Relaxed crystal structures

EuCuBi (P63/mmc), relaxed in r2SCAN+rVV10:
{"group": "P6_3/mmc", "cell": {"a": 4.582, "c": 8.433}, "sites": [["Eu", "2a", 0, 0, 0], ["Cu", "2c", "1/3", "2/3", 0.25], ["Bi", "2d", "1/3", "2/3", 0.75]]}

ZrRhBi (F-43m), relaxed in r2SCAN+rVV10:
{"group": "F-43m", "cell": {"a": 6.384}, "sites": [["Zr", "4b", 0.5, 0.5, 0.5], ["Rh", "4c", 0.25, 0.25, 0.25], ["Bi", "4a", 0, 0, 0]]}

NaMgBi (P4/nmm), relaxed in r2SCAN+rVV10:
{"group": "P4/nmm", "origin": 2, "cell": {"a": 4.688, "c": 7.763}, "sites": [["Na", "2c", 0.25, 0.25, 0.6465], ["Mg", "2a", 0.75, 0.25, 0], ["Bi", "2c", 0.25, 0.25, 0.2326]]}

CsCaBi (P4/nmm), relaxed in r2SCAN+rVV10:
{"group": "P4/nmm", "origin": 2, "cell": {"a": 5.478, "c": 8.882}, "sites": [["Cs", "2c", 0.25, 0.25, 0.6347], ["Ca", "2a", 0.75, 0.25, 0], ["Bi", "2c", 0.25, 0.25, 0.191]]}

NaSrBi (P-62m), relaxed in r2SCAN+rVV10:
{"group": "P-62m", "cell": {"a": 8.338, "c": 4.93}, "sites": [["Sr", "3g", 0.5816, 0, 0.5], ["Na", "3f", 0.2409, 0, 0], ["Bi", "1b", 0, 0, 0.5], ["Bi", "2c", "1/3", "2/3", 0]]}

CsCaBi (P63/mmc), relaxed in r2SCAN+rVV10:
{"group": "P6_3/mmc", "cell": {"a": 5.444, "c": 10.867}, "sites": [["Cs", "2a", 0, 0, 0], ["Ca", "2c", "1/3", "2/3", 0.25], ["Bi", "2d", "1/3", "2/3", 0.75]]}

CsBaBi (P4/nmm), relaxed in r2SCAN+rVV10:
{"group": "P4/nmm", "origin": 2, "cell": {"a": 5.984, "c": 9.01}, "sites": [["Cs", "2c", 0.25, 0.25, 0.6294], ["Ba", "2a", 0.75, 0.25, 0], ["Bi", "2c", 0.25, 0.25, 0.207]]}
